Relaxed surfaces of ScZr2N2 (Immm)

Miller indices refer to the conventional cell with roughly a = 3.3 Å, b = 4.6 Å, c = 9.8 Å. A slab's termination, or an adsorbate's site, needn't be the most stable one. Unless it was free, the lattice is the bulk crystal's, which may come from another functional.

A (103) slab (8 N, 4 Sc and 8 Zr atoms), relaxed in r2SCAN:
20
Lattice="4.5295 0 0 -2.2647 6.933 0 0 0 22.1321" pbc="T T F"
N 2.265 6.861 7.486
Zr 0 2.102 7.611
N 2.265 2.257 7.588
Zr 2.265 0.063 7.729
Sc 2.265 4.539 7.73
Zr 2.265 6.863 9.813
Sc 2.265 2.259 9.942
N 2.265 4.551 9.878
N 0 6.92 9.933
Zr 0 4.691 9.995
Zr 2.265 4.504 12.137
Sc 2.265 0.004 12.19
N 2.265 2.276 12.199
Zr 0 2.333 12.319
N 0 4.645 12.254
Zr 2.265 2.2 14.403
Sc 0 4.657 14.402
N 2.265 0.006 14.545
Zr 0 0.161 14.521
N 0 2.335 14.646

A (103) slab with O added as an adsorbate (16 N, 1 O, 8 Sc and 16 Zr atoms), relaxed in r2SCAN with the first 20 atoms held:
41
Lattice="2.2647 6.933 0 -9.0589 0 0 0 0 22.1321" pbc="T T F"
N -6.794 6.861 6.236
N -2.265 6.861 6.236
N -6.794 2.257 6.338
N -2.265 2.257 6.338
Zr -4.529 2.102 6.361
Zr 0 2.102 6.361
Zr -6.794 0.063 6.479
Zr -2.265 0.063 6.479
Sc -6.794 4.539 6.48
Sc -2.265 4.539 6.48
N -6.794 4.551 8.628
N -2.265 4.551 8.628
Zr -6.794 6.863 8.563
Zr -2.265 6.863 8.563
Sc -6.794 2.259 8.692
Sc -2.265 2.259 8.692
Zr -4.529 4.691 8.745
Zr 0 4.691 8.745
N -4.529 6.92 8.683
N 0 6.92 8.683
Sc -6.775 0.011 10.92
Sc -2.289 0.01 10.928
Zr -6.794 4.514 10.872
Zr -2.266 4.506 10.89
N -6.793 2.298 10.964
N -2.263 2.277 10.96
N -4.543 4.643 11.016
N 0.017 4.633 11.014
Zr -4.512 2.332 11.067
Zr -0.018 2.324 11.053
Zr -6.803 2.216 13.144
Sc -4.62 4.654 13.146
Sc 0.093 4.653 13.142
Zr 0.003 0.119 13.219
Zr -2.251 2.186 13.167
O -6.794 4.632 13.222
Zr -4.535 0.149 13.282
N -4.528 6.931 13.293
N -0.002 6.924 13.299
N -4.541 2.338 13.387
N 0.012 2.336 13.379

A (103) slab with H added as an adsorbate (1 H, 16 N, 8 Sc and 16 Zr atoms), relaxed in r2SCAN with the first 20 atoms held:
41
Lattice="2.2647 6.933 0 -9.0589 0 0 0 0 22.1321" pbc="T T F"
N -6.794 6.861 6.236
N -2.265 6.861 6.236
N -6.794 2.257 6.338
N -2.265 2.257 6.338
Zr -4.529 2.102 6.361
Zr 0 2.102 6.361
Zr -6.794 0.063 6.479
Zr -2.265 0.063 6.479
Sc -6.794 4.539 6.48
Sc -2.265 4.539 6.48
N -6.794 4.551 8.628
N -2.265 4.551 8.628
Zr -6.794 6.863 8.563
Zr -2.265 6.863 8.563
Sc -6.794 2.259 8.692
Sc -2.265 2.259 8.692
Zr -4.529 4.691 8.745
Zr 0 4.691 8.745
N -4.529 6.92 8.683
N 0 6.92 8.683
Sc -6.789 0.001 10.942
Sc -2.272 0 10.939
N -6.793 2.275 10.947
N -2.265 2.274 10.946
Zr -6.794 4.509 10.886
Zr -2.265 4.515 10.872
N -4.528 4.644 11.008
N 0 4.644 11.005
Zr -4.533 2.34 11.068
Zr 0.003 2.336 11.067
Zr -2.258 2.193 13.148
H -2.266 4.519 13.1
Zr -6.8 2.208 13.157
Sc -4.546 4.656 13.157
Sc 0.014 4.66 13.153
N -6.789 0.009 13.309
N -2.268 0.004 13.306
Zr -4.53 0.181 13.285
Zr 0.001 0.164 13.281
N -4.526 2.345 13.393
N -0.002 2.344 13.398

A (103) slab with OH added as an adsorbate (1 H, 16 N, 1 O, 8 Sc and 16 Zr atoms), relaxed in r2SCAN with the first 20 atoms held:
42
Lattice="2.2647 6.933 0 -9.0589 0 0 0 0 22.1321" pbc="T T F"
N -6.794 6.861 6.236
N -2.265 6.861 6.236
N -6.794 2.257 6.338
N -2.265 2.257 6.338
Zr -4.529 2.102 6.361
Zr 0 2.102 6.361
Zr -6.794 0.063 6.479
Zr -2.265 0.063 6.479
Sc -6.794 4.539 6.48
Sc -2.265 4.539 6.48
N -6.794 4.551 8.628
N -2.265 4.551 8.628
Zr -6.794 6.863 8.563
Zr -2.265 6.863 8.563
Sc -6.794 2.259 8.692
Sc -2.265 2.259 8.692
Zr -4.529 4.691 8.745
Zr 0 4.691 8.745
N -4.529 6.92 8.683
N 0 6.92 8.683
Zr -6.794 4.484 10.832
Zr -2.266 4.505 10.897
Sc -6.833 0.003 10.962
Sc -2.226 0 10.964
N -6.797 2.261 10.953
N -2.26 2.277 10.97
N -4.53 4.645 11.006
N -0.001 4.649 11.009
Zr -4.527 2.337 11.098
Zr -0.001 2.361 11.098
Zr -6.796 2.238 13.183
Zr -2.26 2.211 13.178
Sc -4.659 4.659 13.193
Sc 0.133 4.663 13.197
N -6.797 0.02 13.31
N -2.26 0.015 13.328
Zr -4.532 0.157 13.299
Zr 0.005 0.141 13.358
N -4.533 2.326 13.423
N 0.007 2.327 13.409
O -6.79 4.702 14.282
H -6.789 4.677 15.253

A (103) slab with OH added as an adsorbate (1 H, 16 N, 1 O, 8 Sc and 16 Zr atoms), relaxed in r2SCAN with the first 20 atoms held:
42
Lattice="2.2647 6.933 0 -9.0589 0 0 0 0 22.1321" pbc="T T F"
N -6.794 6.861 6.236
N -2.265 6.861 6.236
N -6.794 2.257 6.338
N -2.265 2.257 6.338
Zr -4.529 2.102 6.361
Zr 0 2.102 6.361
Zr -6.794 0.063 6.479
Zr -2.265 0.063 6.479
Sc -6.794 4.539 6.48
Sc -2.265 4.539 6.48
N -6.794 4.551 8.628
N -2.265 4.551 8.628
Zr -6.794 6.863 8.563
Zr -2.265 6.863 8.563
Sc -6.794 2.259 8.692
Sc -2.265 2.259 8.692
Zr -4.529 4.691 8.745
Zr 0 4.691 8.745
N -4.529 6.92 8.683
N 0 6.92 8.683
Zr -6.794 4.513 10.893
Zr -2.266 4.501 10.879
Sc -4.539 6.923 10.936
Sc 0.009 6.918 10.945
N -6.807 2.26 10.963
N -2.251 2.255 10.963
N -4.535 4.655 11.015
N 0.005 4.653 11.015
Zr -4.525 2.342 11.067
Zr -0.005 2.375 11.051
Zr -6.783 2.183 13.131
Zr -2.278 2.192 13.144
Sc -0.004 4.659 13.146
Sc -4.526 4.653 13.151
N -6.782 0.003 13.25
N -2.282 0.008 13.273
Zr -4.527 0.149 13.255
N 0.002 2.303 13.337
N -4.533 2.333 13.397
Zr -0.003 0.112 13.585
O -6.794 6.468 15.469
H 1.928 6.187 16.317

A (103) slab with S added as an adsorbate (16 N, 1 S, 8 Sc and 16 Zr atoms), relaxed in r2SCAN with the first 20 atoms held:
41
Lattice="2.2647 6.933 0 -9.0589 0 0 0 0 22.1321" pbc="T T F"
N -6.794 6.861 6.236
N -2.265 6.861 6.236
N -6.794 2.257 6.338
N -2.265 2.257 6.338
Zr -4.529 2.102 6.361
Zr 0 2.102 6.361
Zr -6.794 0.063 6.479
Zr -2.265 0.063 6.479
Sc -6.794 4.539 6.48
Sc -2.265 4.539 6.48
N -6.794 4.551 8.628
N -2.265 4.551 8.628
Zr -6.794 6.863 8.563
Zr -2.265 6.863 8.563
Sc -6.794 2.259 8.692
Sc -2.265 2.259 8.692
Zr -4.529 4.691 8.745
Zr 0 4.691 8.745
N -4.529 6.92 8.683
N 0 6.92 8.683
N -2.263 2.262 10.941
Zr -6.793 4.512 10.899
Zr -2.265 4.5 10.872
Sc -4.539 6.929 10.929
Sc 0.009 6.93 10.933
N -6.794 2.288 10.97
N -4.533 4.648 11.016
N 0.008 4.641 11.015
Zr -4.521 2.346 11.053
Zr -0.008 2.345 11.052
Zr -2.262 2.189 13.138
Zr -6.794 2.166 13.155
Sc -4.418 4.65 13.168
Sc -0.107 4.654 13.166
N -6.753 0.001 13.279
N -2.295 0.023 13.267
Zr -4.522 0.153 13.258
Zr -0.005 0.161 13.279
N -4.497 2.3 13.348
N -0.033 2.316 13.362
S -6.793 4.612 13.927

A (103) slab with ScZr2 beyond the crystal's formula (18 N, 10 Sc and 20 Zr atoms), relaxed in r2SCAN:
48
Lattice="4.5295 0 0 0 13.8661 0 0 0 24.4431" pbc="T T F"
N 0 9.29 7.544
N 0 13.776 7.506
Zr 0 2.069 7.617
N 2.265 2.211 7.59
Zr 2.265 9.262 7.615
Zr 2.265 0.035 7.747
Sc 2.265 4.425 7.744
Zr 0 7.105 7.72
Sc 0 11.51 7.752
Zr 2.265 6.875 9.797
Zr 0 13.78 9.848
Sc 2.265 2.224 9.935
N 2.265 4.507 9.878
Zr 0 4.735 9.893
Sc 0 9.193 9.944
N 0 11.474 9.93
N 0 6.959 9.959
Zr 2.265 11.59 9.983
N 2.265 13.846 9.966
Zr 2.265 4.519 12.058
Zr 0 11.418 12.113
N 2.265 2.289 12.189
N 0 4.599 12.198
Sc 0 6.904 12.222
N 0 9.209 12.245
Sc 2.265 13.837 12.222
Zr 0 2.39 12.33
N 2.265 11.52 12.254
Zr 2.265 9.289 12.385
Zr 2.265 2.218 14.46
N 0 2.334 14.513
Sc 0 4.616 14.499
N 0 6.85 14.485
Sc 2.265 11.584 14.508
N 2.265 13.828 14.478
Zr 0 0.028 14.595
Zr 2.265 6.933 14.646
Zr 0 9.074 14.55
N 2.265 9.301 14.565
Sc 0 2.298 16.691
Zr 0 6.704 16.723
Sc 2.265 9.383 16.7
Zr 2.265 13.773 16.696
Zr 2.265 4.546 16.828
Zr 0 11.74 16.826
N 0 0.033 16.937
N 0 4.518 16.899
N 2.265 11.597 16.853

A (103) slab (12 N, 6 Sc and 12 Zr atoms), relaxed in r2SCAN:
30
Lattice="4.5295 0 0 -2.2647 6.933 0 0 0 26.7541" pbc="T T F"
N 2.265 6.852 7.484
Zr 0 2.091 7.606
N 2.265 2.244 7.579
Zr 2.265 0.053 7.727
Sc 2.265 4.53 7.728
Zr 2.265 6.843 9.818
Sc 2.265 2.244 9.937
N 2.265 4.533 9.878
N 0 6.911 9.938
Zr 0 4.685 9.978
Zr 2.265 4.497 12.111
N 2.265 2.243 12.2
N 0 4.609 12.243
Sc 0 6.895 12.219
Zr 0 2.367 12.328
Zr 2.265 2.188 14.426
Sc 0 4.593 14.535
N 0 6.879 14.511
Zr 0 0.058 14.643
N 0 2.311 14.554
Sc 0 2.31 16.817
N 0 4.576 16.816
Zr 0 6.802 16.776
N 0 0.022 16.876
Zr 2.265 4.644 16.936
Sc 0 0.024 19.026
Zr 0 4.502 19.027
Zr 2.265 2.463 19.148
N 0 2.311 19.175
N 2.265 4.636 19.27

A (103) slab with ScZr2 beyond the crystal's formula (10 N, 6 Sc and 12 Zr atoms), relaxed in r2SCAN:
28
Lattice="4.5295 0 0 -2.2647 6.933 0 0 0 26.7541" pbc="T T F"
Zr 0 2.271 7.628
N 2.265 2.305 7.555
Zr 2.265 0.128 7.745
Sc 2.265 4.473 7.772
Zr 2.265 6.857 9.825
N 2.265 4.524 9.922
Zr 0 4.693 9.91
N 2.265 0.005 9.969
Sc 2.265 2.251 9.955
Zr 2.265 4.511 12.096
N 2.265 2.266 12.219
N 0 4.604 12.246
Sc 0 6.888 12.196
Zr 0 2.395 12.331
Zr 2.265 2.159 14.424
N 0 2.289 14.535
N 0 6.884 14.508
Sc 0 4.599 14.558
Zr 0 0.044 14.658
N 0 0.03 16.832
Sc 0 2.304 16.799
N 0 4.55 16.785
Zr 0 6.794 16.844
Zr 2.265 4.631 16.929
Sc 0 0.082 18.982
Zr 0 4.426 19.009
Zr 2.265 2.283 19.126
N 0 2.25 19.199

A (103) slab with Sc2 beyond the crystal's formula (20 N, 12 Sc and 20 Zr atoms), relaxed in r2SCAN:
52
Lattice="4.5295 0 0 0 13.8661 0 0 0 26.7541" pbc="T T F"
N 0 13.754 7.528
N 2.265 2.188 7.624
Zr 0 2.052 7.677
Sc 2.265 4.265 7.694
Sc 0 11.652 7.708
Zr 2.265 0.022 7.797
N 2.265 4.575 9.769
N 0 11.379 9.824
Zr 0 4.797 9.911
Zr 2.265 6.895 9.873
N 0 6.97 9.903
Zr 0 13.733 9.874
Sc 2.265 2.229 9.967
Zr 2.265 11.55 9.994
N 2.265 13.814 9.99
Sc 0 9.128 10.09
Zr 2.265 4.566 12.013
Zr 0 11.415 12.127
N 2.265 2.286 12.18
N 0 4.623 12.211
Sc 2.265 13.802 12.218
Zr 0 2.404 12.286
Sc 0 6.869 12.26
N 0 9.14 12.258
Zr 2.265 9.292 12.349
N 2.265 11.522 12.265
Zr 2.265 2.196 14.405
N 0 2.348 14.496
Sc 0 4.618 14.494
N 0 6.865 14.543
Zr 0 9.084 14.469
Sc 2.265 11.551 14.536
N 2.265 13.832 14.489
Zr 0 0.073 14.627
N 2.265 9.202 14.575
Zr 2.265 6.922 14.741
Sc 0 2.36 16.664
Zr 0 6.691 16.843
Sc 2.265 9.259 16.787
N 2.265 11.539 16.764
Zr 2.265 13.803 16.76
N 0 0.109 16.93
N 0 4.518 16.851
Zr 2.265 4.593 16.882
Zr 0 11.621 16.88
N 2.265 6.912 16.985
Zr 2.265 11.465 18.957
Sc 0 13.702 19.046
Sc 2.265 7.223 19.06
N 2.265 9.299 19.13
Zr 0 9.435 19.077
N 0 11.6 19.227

A (103) slab with Sc3Zr6 beyond the crystal's formula (14 N, 10 Sc and 20 Zr atoms), relaxed in r2SCAN:
44
Lattice="4.5295 0 0 0 13.8661 0 0 0 24.4431" pbc="T T F"
Zr 0 2.259 7.642
N 2.265 2.298 7.569
Zr 2.265 9.092 7.596
Zr 2.265 0.113 7.762
Sc 2.265 4.484 7.771
Zr 0 7.063 7.752
Sc 0 11.41 7.777
Zr 2.265 6.9 9.796
Zr 0 13.771 9.823
Sc 2.265 2.233 9.946
N 2.265 4.53 9.924
Zr 0 4.721 9.899
N 0 11.426 9.93
Zr 2.265 11.568 9.871
N 0 6.929 10.007
Sc 0 9.149 9.976
N 2.265 13.849 9.983
Zr 2.265 4.501 12.086
Zr 0 11.44 12.09
N 2.265 2.291 12.211
N 0 4.586 12.2
Sc 0 6.904 12.222
N 0 9.222 12.244
N 2.265 11.517 12.232
Sc 2.265 13.837 12.222
Zr 0 2.368 12.353
Zr 2.265 9.307 12.357
N 0 6.88 14.437
N 0 2.382 14.513
Sc 0 4.659 14.467
Zr 0 9.088 14.544
N 2.265 9.278 14.519
Sc 2.265 11.575 14.497
N 2.265 13.825 14.46
Zr 0 0.037 14.62
Zr 2.265 2.24 14.572
Zr 2.265 6.908 14.647
Sc 0 2.399 16.667
Zr 0 6.745 16.691
Sc 2.265 9.325 16.672
Zr 2.265 13.696 16.681
Zr 2.265 4.716 16.847
Zr 0 11.549 16.801
N 2.265 11.511 16.874

A (103) slab with Sc2Zr2 beyond the crystal's formula (16 N, 10 Sc and 18 Zr atoms), relaxed in r2SCAN:
44
Lattice="4.5295 0 0 0 13.8661 0 0 0 24.4431" pbc="T T F"
N 0 13.79 7.502
Zr 0 2.08 7.61
N 2.265 2.225 7.588
Sc 0 11.66 7.683
Zr 2.265 0.058 7.775
Sc 2.265 4.413 7.764
Zr 0 6.84 7.788
Zr 2.265 6.787 9.767
N 0 11.398 9.812
N 2.265 4.474 9.894
Zr 0 4.667 9.916
N 0 6.992 9.852
Zr 0 13.759 9.851
Sc 2.265 2.227 9.972
Sc 0 9.179 10.047
Zr 2.265 11.589 9.965
N 2.265 13.846 9.973
Zr 2.265 4.527 12.087
Zr 0 11.44 12.094
N 2.265 2.28 12.224
N 0 4.615 12.242
Sc 0 6.904 12.222
N 0 9.193 12.201
N 2.265 11.528 12.219
Sc 2.265 13.837 12.222
Zr 0 2.368 12.349
Zr 2.265 9.282 12.356
Sc 0 4.63 14.396
Zr 2.265 2.219 14.478
Zr 0 9.141 14.527
N 2.265 9.334 14.549
Sc 2.265 11.581 14.471
N 2.265 13.829 14.471
Zr 0 0.05 14.592
N 0 2.41 14.631
N 0 6.817 14.591
Zr 2.265 7.022 14.677
Zr 0 6.968 16.655
Sc 2.265 9.395 16.679
Zr 2.265 13.75 16.668
Sc 0 2.149 16.76
Zr 0 11.728 16.833
N 0 0.018 16.942
N 2.265 11.583 16.855
